Relaxed structures from a DFT study of a free-standing (100) film of 6 cation layers cut from antipolar orthorhombic (Pbca) HfO2; indexed on a 10.0 × 5.2 × 5.0 Å cell, at -1.5% biaxial strain, bare

They can include metastable forms, forms that only their symmetry keeps from distorting, and reference structures, such as a clean host or a free molecule. Many lattices were held, and may come from another functional. Learned potentials proposed many of the starting structures, and made any amorphous part.

A bulk crystal (HfO2), relaxed in r2SCAN+rVV10 with the lattice of the film's plane held:
{"group": "Pbca", "cell": {"a": 4.966, "b": 10.1, "c": 5.137}, "sites": [["Hf", "8c", 0.245, 0.6158, 0.9664], ["O", "8c", 0.0024, 0.5225, 0.2606], ["O", "8c", 0.1325, 0.2084, 0.6213]]}

A film (12 Hf and 24 O atoms), relaxed in r2SCAN+rVV10:
36
Lattice="4.9659 0 0 0 5.1371 0 0 0 29" pbc="T T F"
O 4.756 1.719 6.978
O 2.267 4.164 7.193
Hf 1.011 0.449 7.906
Hf 3.575 2.927 8.129
O 4.819 4.354 8.918
O 2.432 1.367 9.013
O 4.854 1.783 9.515
O 2.541 3.862 9.85
Hf 3.775 0.229 10.558
Hf 1.37 2.464 10.689
O 0.668 0.521 11.499
O 3.06 1.818 11.637
O 0.595 3.183 12.377
O 3.144 4.473 12.379
Hf 3.734 2.745 13.346
Hf 1.272 4.972 13.31
O 4.951 1.218 14.269
O 2.473 1.322 14.29
O 2.482 3.789 14.71
O 0.004 3.894 14.731
Hf 3.682 0.14 15.69
Hf 1.219 2.366 15.654
O 1.809 0.638 16.621
O 4.358 1.929 16.624
O 1.893 3.294 17.363
O 4.285 4.591 17.502
Hf 3.582 2.647 18.311
Hf 1.178 4.882 18.442
O 2.411 1.25 19.151
O 0.097 3.329 19.485
O 2.519 3.744 19.987
O 0.133 0.757 20.082
Hf 1.376 2.185 20.871
Hf 3.94 4.663 21.094
O 2.684 0.948 21.808
O 0.195 3.392 22.022

A film (12 Hf and 24 O atoms), relaxed in r2SCAN+rVV10:
36
Lattice="4.9659 0 0 0 5.1371 0 0 0 28.7" pbc="T T F"
O 1.967 3.27 7.015
O 4.449 4.418 7.018
Hf 3.655 2.875 7.979
Hf 1.173 4.812 7.98
O 2.466 1.173 8.836
O 4.951 1.378 8.837
O 0.048 3.835 9.414
O 2.53 3.852 9.41
Hf 3.747 0.205 10.275
Hf 1.265 2.344 10.276
O 0.65 0.621 11.221
O 3.134 1.932 11.215
O 3.148 4.51 12.05
O 0.669 3.177 12.062
Hf 3.76 2.741 12.986
Hf 1.27 4.948 12.997
O 4.956 1.216 13.943
O 2.487 1.327 13.93
O 2.503 3.79 14.37
O 0.012 3.892 14.402
Hf 1.237 2.368 15.308
Hf 3.692 0.146 15.356
O 1.825 0.641 16.276
O 4.379 1.93 16.293
O 1.908 3.297 17.021
O 4.3 4.594 17.165
Hf 3.597 2.651 17.973
Hf 1.191 4.883 18.103
O 2.425 1.252 18.809
O 0.115 3.329 19.147
O 0.149 0.756 19.747
O 2.536 3.746 19.651
Hf 1.393 2.185 20.533
Hf 3.956 4.662 20.759
O 2.701 0.948 21.472
O 0.211 3.39 21.685
